Relaxed structures from a DFT study of the aqueous oxidation of the Si-Si bond of SiH(SiH3)(OH)-SiH3 (a cluster model of silicon) by H2O2; 3 further explicit waters

They can include metastable forms and fragments. Learned potentials proposed many of the starting structures.

The reactants' complex (16 H, 6 O and 3 Si atoms, singlet), relaxed in B3LYP-D4 in a continuum of water:
25
pbc="F F F"
O 0.293 0.533 1.223
Si -0.949 -0.473 1.726
Si -2.985 0.212 0.764
Si -0.492 -2.709 1.147
O 0.389 2.322 -1.625
O -0.438 2.545 -0.466
O 3.066 1.821 -1.081
O 2.055 -0.599 -0.415
O -0.013 -0.25 -2.257
H 1.008 0.095 0.682
H -1.059 -0.365 3.208
H -2.944 0.033 -0.712
H -3.285 1.638 1.061
H -4.087 -0.626 1.309
H -1.528 -3.59 1.752
H -0.526 -2.887 -0.328
H 0.844 -3.134 1.644
H 0.136 1.399 -1.923
H -0.104 1.879 0.192
H 3.387 2.322 -0.315
H 2.142 2.134 -1.226
H 2.601 0.196 -0.65
H 2.669 -1.297 -0.141
H -0.85 -0.619 -1.937
H 0.672 -0.58 -1.634

The products' complex (16 H, 6 O and 3 Si atoms, singlet), relaxed in B3LYP-D4 in a continuum of water:
25
pbc="F F F"
O -0.293 1.515 1.2
Si 1.233 1.484 0.571
Si 2.558 -0.131 1.656
Si 1.272 0.131 -2.32
O -1.014 -0.721 2.393
O 1.173 1.154 -1.038
O -2.277 1.684 -0.739
O -0.786 -2.312 0.219
O -2.335 -0.932 -1.543
H -0.617 0.692 1.678
H 1.763 2.862 0.691
H 2.528 0.057 3.131
H 3.967 -0.02 1.192
H 2.069 -1.499 1.339
H 2.485 0.458 -3.107
H 0.071 0.302 -3.169
H 1.356 -1.272 -1.844
H -1.935 -0.739 2.692
H -2.043 -0.949 -2.467
H -3.11 1.959 -0.329
H -1.613 1.7 -0.011
H -0.967 -1.36 1.632
H 0.139 -2.263 -0.067
H -1.299 -1.823 -0.475
H -2.325 0.024 -1.286

An intermediate (16 H, 6 O and 3 Si atoms, singlet), relaxed in B3LYP-D4 in a continuum of water:
25
pbc="F F F"
O -0.484 1.86 -0.796
Si 0.862 0.789 -0.974
Si 1.917 -0.352 0.803
Si 1.578 0.193 -3.133
O -0.489 -0.587 -0.943
O -1.542 -0.349 -1.923
O -0.782 -2.227 3.013
O -2.048 1.645 1.432
O -1.912 -0.898 1.07
H -1.47 1.821 0.646
H 1.878 1.953 -0.848
H 1.736 0.404 2.078
H 1.517 -1.761 1.084
H 3.381 -0.358 0.515
H 3.071 0.181 -3.159
H 1.123 -1.132 -3.643
H 1.159 1.208 -4.146
H 0.08 -2.578 2.734
H -1.741 0.597 -1.763
H -1.259 -0.832 0.229
H -1.299 -3.008 3.268
H -1.553 1.979 2.196
H -0.24 2.789 -0.918
H -1.462 -1.414 1.816
H -2.022 0.075 1.359
